Relaxed surfaces of Ni2InO4 (Fd-3m)

Miller indices refer to the conventional cell with roughly a = 8.5 Å. A slab's termination, or an adsorbate's site, needn't be the most stable one. Unless it was free, the lattice is the bulk crystal's, which may come from another functional.

A (311) slab with C added as an adsorbate (CIn16Ni32O64, net moment 45.7 μB), relaxed in RPBE with the first 57 atoms held:
113
Lattice="10.6131 0 0 3.5377 11.7332 0 0 0 24.791" pbc="T T F"
O 5.672 1.838 6.379
O 5.528 5.006 6.444
Ni 4.582 6.641 6.364
O 8.129 10.001 6.396
O 6.278 7.463 6.492
O 11.562 7.733 6.58
O 9.832 1.806 6.726
In 7.758 2.299 6.853
O 10.69 4.674 6.863
In 9.607 8.449 6.856
O 12.524 10.731 7.003
Ni 7.051 5.87 7.228
Ni 12.17 5.901 7.206
Ni 10.534 0.068 7.333
Ni 11.38 2.935 7.268
In 4.52 3.339 7.345
Ni 13.076 8.874 7.257
Ni 9.143 11.64 7.305
In 6.376 9.398 7.422
O 1.488 1.16 7.605
O 2.469 3.927 7.57
O 3.256 7.013 7.619
O 4.355 10.045 7.714
O 7.885 4.226 7.801
O 8.669 6.743 7.82
O 10.023 10.057 8.204
O 7.211 0.791 8.254
Ni 9.696 5.04 8.444
Ni 11.636 10.91 8.706
O 4.622 0.219 9.079
O 10.736 3.426 9.141
O 11.53 5.898 9.134
O 9.756 0.022 9.233
O 6.365 6.059 9.172
O 12.568 9.243 9.191
In 2.612 0.834 9.395
O 5.353 3.216 9.352
O 7.219 9.036 9.39
In 4.358 6.659 9.467
Ni 1.741 4.281 9.826
Ni 6.989 4.284 9.781
Ni 7.957 7.211 9.792
Ni 6.158 1.325 9.873
Ni 3.671 10.102 9.856
Ni 8.9 10.12 9.892
In 9.612 1.929 10.114
O 8.682 5.333 10.15
In 11.551 7.705 10.253
O 10.598 11.196 10.38
O 2.579 2.646 10.522
O 7.656 2.559 10.461
O 3.337 5.17 10.535
O 9.561 8.249 10.505
O 4.504 8.414 10.585
O 5.3 11.055 10.614
Ni 4.363 3.474 11.129
Ni 6.25 9.326 11.162
O 5.304 1.754 11.671
O 6.107 4.394 11.714
O 11.66 4.557 11.788
O 7.28 7.625 11.779
O 8.043 10.137 11.816
O 13.534 10.225 11.819
O 10.633 1.591 11.906
In 9.661 5.063 12.043
O 12.518 7.52 12.162
In 11.566 10.815 12.189
Ni 1.72 2.683 12.401
Ni 6.952 2.68 12.427
Ni 8.9 8.481 12.412
Ni 4.432 11.484 12.403
Ni 2.646 5.614 12.507
Ni 3.573 8.545 12.504
In 4.449 0.253 12.905
O 3.414 3.78 12.889
In 6.212 6.144 12.853
O 5.197 9.606 12.987
O 7.932 0.992 13.072
O 8.684 3.486 13.086
O 4.204 6.835 13.101
O 9.654 6.884 13.148
O 10.432 9.354 13.235
O 2.44 0.827 13.256
Ni 9.601 1.845 13.58
Ni 11.474 7.725 13.917
O 10.466 0.237 14.04
O 11.222 2.728 14.071
O 6.325 2.759 14.547
O 1.975 6.074 14.48
O 7.452 5.531 14.614
O 2.702 8.683 14.629
O 9.085 11.708 14.686
In 4.329 3.528 14.849
Ni 7.115 1.014 14.979
Ni 1.449 1.209 15.02
Ni 8.153 3.797 15.035
Ni 8.998 6.717 15.125
Ni 3.578 7 15.101
In 5.478 9.678 15.057
Ni 9.857 9.879 15.102
O 8.724 1.99 15.306
In 11.678 4.342 15.433
C 7.649 7.884 15.444
O 10.38 7.977 15.496
O 7.67 9.137 15.487
O 4.678 5.5 15.563
Ni 6.267 6.672 15.558
In 13.263 10.676 15.586
O 9.711 4.91 15.687
O 11.267 11.102 15.761
O 2.58 2.884 15.87
O 4.96 7.889 16.035
O 4.672 11.185 16.219

A (311) slab with C added as an adsorbate (CIn16Ni32O64, net moment 43.9 μB), relaxed in RPBE with the first 57 atoms held:
113
Lattice="10.6131 0 0 3.5377 11.7332 0 0 0 24.791" pbc="T T F"
O 5.672 1.838 6.379
O 5.528 5.006 6.444
Ni 4.582 6.641 6.364
O 8.129 10.001 6.396
O 6.278 7.463 6.492
O 11.562 7.733 6.58
O 9.832 1.806 6.726
In 7.758 2.299 6.853
O 10.69 4.674 6.863
In 9.607 8.449 6.856
O 12.524 10.731 7.003
Ni 7.051 5.87 7.228
Ni 12.17 5.901 7.206
Ni 10.534 0.068 7.333
Ni 11.38 2.935 7.268
In 4.52 3.339 7.345
Ni 13.076 8.874 7.257
Ni 9.143 11.64 7.305
In 6.376 9.398 7.422
O 1.488 1.16 7.605
O 2.469 3.927 7.57
O 3.256 7.013 7.619
O 4.355 10.045 7.714
O 7.885 4.226 7.801
O 8.669 6.743 7.82
O 10.023 10.057 8.204
O 7.211 0.791 8.254
Ni 9.696 5.04 8.444
Ni 11.636 10.91 8.706
O 4.622 0.219 9.079
O 10.736 3.426 9.141
O 11.53 5.898 9.134
O 9.756 0.022 9.233
O 6.365 6.059 9.172
O 12.568 9.243 9.191
In 2.612 0.834 9.395
O 5.353 3.216 9.352
O 7.219 9.036 9.39
In 4.358 6.659 9.467
Ni 1.741 4.281 9.826
Ni 6.989 4.284 9.781
Ni 7.957 7.211 9.792
Ni 6.158 1.325 9.873
Ni 3.671 10.102 9.856
Ni 8.9 10.12 9.892
In 9.612 1.929 10.114
O 8.682 5.333 10.15
In 11.551 7.705 10.253
O 10.598 11.196 10.38
O 2.579 2.646 10.522
O 7.656 2.559 10.461
O 3.337 5.17 10.535
O 9.561 8.249 10.505
O 4.504 8.414 10.585
O 5.3 11.055 10.614
Ni 4.363 3.474 11.129
Ni 6.25 9.326 11.162
O 5.335 1.743 11.704
O 8.044 10.157 11.686
O 6.132 4.42 11.779
O 11.656 4.55 11.792
O 7.262 7.618 11.798
O 13.547 10.233 11.802
O 10.682 1.59 11.881
In 9.676 5.179 12.074
O 12.527 7.5 12.113
In 11.6 10.869 12.18
Ni 1.746 2.658 12.375
Ni 6.993 2.723 12.45
Ni 4.456 11.458 12.376
Ni 2.629 5.603 12.479
Ni 3.571 8.527 12.477
Ni 8.839 8.554 12.489
In 4.493 0.166 12.908
O 3.403 3.75 12.901
O 5.192 9.585 12.893
O 7.997 1.064 13.034
In 6.229 6.178 12.978
O 4.178 6.781 13.031
O 2.482 0.772 13.185
O 8.742 3.577 13.154
O 9.634 6.948 13.217
O 10.452 9.447 13.197
Ni 9.669 1.857 13.572
Ni 11.425 7.78 13.922
O 10.518 0.21 13.982
O 11.323 2.66 14.075
O 8.047 9.448 14.381
O 1.944 6.069 14.503
O 2.671 8.589 14.517
O 6.446 2.807 14.57
O 5.644 0.099 14.711
In 4.418 3.396 14.797
In 6.046 9.587 14.882
Ni 7.244 1.041 14.965
Ni 1.531 1.072 14.966
Ni 3.582 6.945 14.974
Ni 9.751 10.03 15.033
Ni 8.378 3.807 15.131
O 8.849 1.946 15.304
In 1.329 4.226 15.374
In 13.428 10.511 15.444
O 4.45 5.377 15.616
O 5.171 7.78 15.579
O 10.314 8.325 15.606
O 11.376 11.048 15.607
Ni 9.674 6.645 15.671
O 2.715 2.682 15.848
O 9.968 4.816 15.752
Ni 6.178 6.261 15.792
O 4.886 10.966 15.975
C 7.977 6.267 16.202
O 7.547 5.154 16.635

A (311) slab with C added as an adsorbate (CIn16Ni32O64, net moment 48 μB), relaxed in RPBE with the first 57 atoms held:
113
Lattice="10.6131 0 0 3.5377 11.7332 0 0 0 24.791" pbc="T T F"
O 5.672 1.838 6.379
O 5.528 5.006 6.444
Ni 4.582 6.641 6.364
O 8.129 10.001 6.396
O 6.278 7.463 6.492
O 11.562 7.733 6.58
O 9.832 1.806 6.726
In 7.758 2.299 6.853
O 10.69 4.674 6.863
In 9.607 8.449 6.856
O 12.524 10.731 7.003
Ni 7.051 5.87 7.228
Ni 12.17 5.901 7.206
Ni 10.534 0.068 7.333
Ni 11.38 2.935 7.268
In 4.52 3.339 7.345
Ni 13.076 8.874 7.257
Ni 9.143 11.64 7.305
In 6.376 9.398 7.422
O 1.488 1.16 7.605
O 2.469 3.927 7.57
O 3.256 7.013 7.619
O 4.355 10.045 7.714
O 7.885 4.226 7.801
O 8.669 6.743 7.82
O 10.023 10.057 8.204
O 7.211 0.791 8.254
Ni 9.696 5.04 8.444
Ni 11.636 10.91 8.706
O 4.622 0.219 9.079
O 10.736 3.426 9.141
O 11.53 5.898 9.134
O 9.756 0.022 9.233
O 6.365 6.059 9.172
O 12.568 9.243 9.191
In 2.612 0.834 9.395
O 5.353 3.216 9.352
O 7.219 9.036 9.39
In 4.358 6.659 9.467
Ni 1.741 4.281 9.826
Ni 6.989 4.284 9.781
Ni 7.957 7.211 9.792
Ni 6.158 1.325 9.873
Ni 3.671 10.102 9.856
Ni 8.9 10.12 9.892
In 9.612 1.929 10.114
O 8.682 5.333 10.15
In 11.551 7.705 10.253
O 10.598 11.196 10.38
O 2.579 2.646 10.522
O 7.656 2.559 10.461
O 3.337 5.17 10.535
O 9.561 8.249 10.505
O 4.504 8.414 10.585
O 5.3 11.055 10.614
Ni 4.363 3.474 11.129
Ni 6.25 9.326 11.162
O 5.307 1.727 11.682
O 6.094 4.383 11.705
O 7.268 7.633 11.744
O 10.767 1.563 11.808
O 11.639 4.546 11.766
O 8.025 10.142 11.751
O 13.564 10.279 11.842
In 9.647 5.066 12.059
O 12.543 7.472 12.124
In 11.604 10.913 12.205
Ni 1.686 2.678 12.372
Ni 8.871 8.511 12.447
Ni 4.43 11.494 12.425
Ni 6.915 2.702 12.463
Ni 2.652 5.592 12.48
Ni 3.625 8.525 12.503
In 6.258 6.141 12.821
In 4.409 0.214 12.876
O 3.338 3.736 12.884
O 5.268 9.617 12.933
O 4.259 6.739 13.108
O 9.69 6.898 13.13
O 10.488 9.368 13.137
O 2.41 0.854 13.206
O 7.925 1.071 13.164
O 8.623 3.587 13.22
Ni 9.555 1.962 13.598
Ni 11.532 7.753 13.821
O 10.409 0.354 14.098
O 11.187 2.786 14.056
O 1.964 6.072 14.433
O 6.216 2.735 14.532
O 2.735 8.571 14.464
O 7.356 5.811 14.66
O 8.132 8.78 14.724
O 8.965 11.5 14.686
Ni 7 0.917 14.91
In 4.222 3.412 14.851
In 6.086 9.458 14.948
Ni 1.441 1.173 14.978
Ni 3.573 6.936 15.045
Ni 9.804 9.799 15.019
Ni 8.108 3.851 15.146
Ni 9.036 6.882 15.055
In 11.651 4.381 15.396
O 10.524 8.068 15.402
In 13.43 10.491 15.41
O 11.349 10.929 15.565
O 9.723 5.141 15.672
O 4.345 5.343 15.773
O 2.475 2.812 15.886
Ni 6.044 6.162 15.923
O 5.08 7.794 15.853
O 4.912 10.96 15.887
C 8.008 3.306 16.859
O 8.031 3.011 17.976

A (311) slab with OH added as an adsorbate (HIn12Ni24O49, net moment 35 μB), relaxed in RPBE with the first 49 atoms held:
86
Lattice="10.6131 0 0 3.5377 11.7332 0 0 0 22.1783" pbc="T T F"
O 5.701 1.842 6.371
O 5.502 5.039 6.429
Ni 4.549 6.673 6.399
O 6.248 7.495 6.517
O 8.13 9.995 6.455
O 11.558 7.742 6.592
O 9.832 1.795 6.665
In 7.781 2.315 6.88
O 10.613 4.662 6.911
In 9.612 8.452 6.885
O 12.519 10.745 7.051
In 4.47 3.348 7.238
Ni 7.032 5.898 7.24
Ni 12.132 5.893 7.22
Ni 10.523 0.086 7.345
Ni 11.332 2.93 7.269
Ni 13.058 8.882 7.29
Ni 9.183 11.633 7.305
O 2.412 3.939 7.5
In 6.379 9.397 7.487
O 1.485 1.17 7.551
O 3.225 7.017 7.667
O 7.879 4.248 7.829
O 8.648 6.767 7.834
O 4.351 10.066 7.758
O 10.065 10.058 8.236
O 7.237 0.79 8.259
Ni 9.66 5.026 8.5
Ni 11.656 10.934 8.762
O 4.646 0.165 9.044
O 11.407 5.919 9.122
O 5.272 3.184 9.234
O 10.62 3.34 9.157
O 6.367 6.118 9.161
O 12.582 9.276 9.236
O 9.774 0.059 9.276
In 2.657 0.799 9.284
In 4.386 6.682 9.478
O 7.201 9.053 9.489
Ni 6.985 4.263 9.748
Ni 6.191 1.333 9.839
Ni 1.624 4.255 9.822
Ni 7.96 7.2 9.839
Ni 3.683 10.145 9.856
Ni 8.935 10.137 9.93
O 8.719 5.347 10.189
In 11.533 7.718 10.2
In 9.725 1.868 10.394
O 10.648 11.216 10.444
O 2.601 2.612 10.392
O 3.326 5.14 10.479
O 9.544 8.276 10.481
O 4.52 8.5 10.512
O 5.308 11.054 10.519
O 7.733 2.508 10.622
Ni 4.247 3.478 10.923
Ni 6.269 9.357 11.174
O 5.14 1.882 11.419
O 5.844 4.339 11.446
O 7.289 7.64 11.819
O 11.523 4.262 11.858
O 8.068 10.146 11.857
O 12.68 7.488 12
O 10.897 1.475 12.122
O 13.529 10.416 12.139
In 9.532 4.981 12.188
Ni 1.847 2.564 12.322
Ni 6.735 2.768 12.367
Ni 3.751 8.521 12.401
Ni 8.923 8.473 12.419
In 11.436 10.957 12.439
Ni 4.596 11.451 12.401
Ni 2.759 5.551 12.477
O 3.36 3.654 12.628
O 5.279 9.681 12.747
In 4.613 0.347 12.791
In 6.306 5.969 12.767
O 2.558 0.869 13.008
O 4.395 6.755 12.968
O 9.669 6.885 13.108
O 7.77 4.399 13.215
O 10.492 9.23 13.208
O 6.694 0.779 13.284
Ni 11.428 7.559 13.548
O 1.863 6.099 14.233
H 12.019 5.413 14.744

A (311) slab with CO added as an adsorbate (CIn12Ni24O49, net moment 35.4 μB), relaxed in RPBE with the first 49 atoms held:
86
Lattice="10.6131 0 0 3.5377 11.7332 0 0 0 22.1783" pbc="T T F"
O 5.701 1.842 6.371
O 5.502 5.039 6.429
Ni 4.549 6.673 6.399
O 6.248 7.495 6.517
O 8.13 9.995 6.455
O 11.558 7.742 6.592
O 9.832 1.795 6.665
In 7.781 2.315 6.88
O 10.613 4.662 6.911
In 9.612 8.452 6.885
O 12.519 10.745 7.051
In 4.47 3.348 7.238
Ni 7.032 5.898 7.24
Ni 12.132 5.893 7.22
Ni 10.523 0.086 7.345
Ni 11.332 2.93 7.269
Ni 13.058 8.882 7.29
Ni 9.183 11.633 7.305
O 2.412 3.939 7.5
In 6.379 9.397 7.487
O 1.485 1.17 7.551
O 3.225 7.017 7.667
O 7.879 4.248 7.829
O 8.648 6.767 7.834
O 4.351 10.066 7.758
O 10.065 10.058 8.236
O 7.237 0.79 8.259
Ni 9.66 5.026 8.5
Ni 11.656 10.934 8.762
O 4.646 0.165 9.044
O 11.407 5.919 9.122
O 5.272 3.184 9.234
O 10.62 3.34 9.157
O 6.367 6.118 9.161
O 12.582 9.276 9.236
O 9.774 0.059 9.276
In 2.657 0.799 9.284
In 4.386 6.682 9.478
O 7.201 9.053 9.489
Ni 6.985 4.263 9.748
Ni 6.191 1.333 9.839
Ni 1.624 4.255 9.822
Ni 7.96 7.2 9.839
Ni 3.683 10.145 9.856
Ni 8.935 10.137 9.93
O 8.719 5.347 10.189
In 11.533 7.718 10.2
In 9.725 1.868 10.394
O 10.648 11.216 10.444
O 2.609 2.608 10.398
O 3.336 5.123 10.431
O 9.548 8.291 10.483
O 4.522 8.484 10.544
O 5.303 11.057 10.516
O 7.736 2.503 10.628
Ni 4.263 3.469 10.916
Ni 6.26 9.366 11.179
O 5.145 1.879 11.421
O 5.856 4.34 11.442
O 7.299 7.63 11.841
O 8.043 10.147 11.849
O 11.577 4.32 11.91
O 12.651 7.4 12.032
O 10.902 1.493 12.124
O 13.515 10.461 12.145
In 9.559 5.014 12.18
Ni 1.863 2.576 12.329
Ni 6.745 2.765 12.371
Ni 2.827 5.54 12.364
Ni 3.734 8.497 12.415
Ni 8.936 8.509 12.415
In 11.453 11.029 12.436
Ni 4.591 11.464 12.4
O 3.39 3.669 12.619
In 4.613 0.346 12.797
In 6.302 5.961 12.774
O 5.287 9.723 12.754
O 2.557 0.867 13.006
O 4.348 6.661 13.04
O 9.817 6.934 13.037
O 7.804 4.437 13.212
O 10.4 9.371 13.245
O 6.696 0.829 13.293
Ni 11.447 7.705 13.627
C 12.551 8.043 15.03
O 2.502 8.223 16.02

A (311) slab with CO added as an adsorbate (CIn12Ni24O49, net moment 32 μB), relaxed in RPBE with the first 49 atoms held:
86
Lattice="10.6131 0 0 3.5377 11.7332 0 0 0 22.1783" pbc="T T F"
O 5.701 1.842 6.371
O 5.502 5.039 6.429
Ni 4.549 6.673 6.399
O 6.248 7.495 6.517
O 8.13 9.995 6.455
O 11.558 7.742 6.592
O 9.832 1.795 6.665
In 7.781 2.315 6.88
O 10.613 4.662 6.911
In 9.612 8.452 6.885
O 12.519 10.745 7.051
In 4.47 3.348 7.238
Ni 7.032 5.898 7.24
Ni 12.132 5.893 7.22
Ni 10.523 0.086 7.345
Ni 11.332 2.93 7.269
Ni 13.058 8.882 7.29
Ni 9.183 11.633 7.305
O 2.412 3.939 7.5
In 6.379 9.397 7.487
O 1.485 1.17 7.551
O 3.225 7.017 7.667
O 7.879 4.248 7.829
O 8.648 6.767 7.834
O 4.351 10.066 7.758
O 10.065 10.058 8.236
O 7.237 0.79 8.259
Ni 9.66 5.026 8.5
Ni 11.656 10.934 8.762
O 4.646 0.165 9.044
O 11.407 5.919 9.122
O 5.272 3.184 9.234
O 10.62 3.34 9.157
O 6.367 6.118 9.161
O 12.582 9.276 9.236
O 9.774 0.059 9.276
In 2.657 0.799 9.284
In 4.386 6.682 9.478
O 7.201 9.053 9.489
Ni 6.985 4.263 9.748
Ni 6.191 1.333 9.839
Ni 1.624 4.255 9.822
Ni 7.96 7.2 9.839
Ni 3.683 10.145 9.856
Ni 8.935 10.137 9.93
O 8.719 5.347 10.189
In 11.533 7.718 10.2
In 9.725 1.868 10.394
O 10.648 11.216 10.444
O 2.605 2.613 10.397
O 3.331 5.142 10.453
O 9.537 8.246 10.496
O 4.547 8.498 10.525
O 5.318 11.053 10.515
O 7.736 2.513 10.632
Ni 4.242 3.489 10.924
Ni 6.285 9.357 11.178
O 5.139 1.889 11.436
O 5.832 4.353 11.444
O 11.481 4.241 11.841
O 7.276 7.607 11.84
O 8.08 10.114 11.853
O 12.82 7.556 11.97
O 10.911 1.463 12.116
O 13.561 10.42 12.099
In 9.485 4.966 12.208
Ni 1.839 2.576 12.319
Ni 6.725 2.769 12.365
Ni 8.918 8.416 12.435
Ni 3.801 8.552 12.407
In 11.448 10.908 12.422
Ni 4.616 11.453 12.398
Ni 2.734 5.581 12.474
O 3.337 3.707 12.629
In 4.616 0.324 12.782
In 6.274 5.956 12.801
O 5.325 9.699 12.769
O 2.568 0.87 12.995
O 4.365 6.752 13.063
O 10.583 9.087 13.063
O 7.735 4.367 13.231
Ni 11.378 7.317 13.186
O 6.693 0.704 13.28
O 9.561 6.832 13.294
C 12.253 5.867 14.041
O 12.21 5.359 15.1
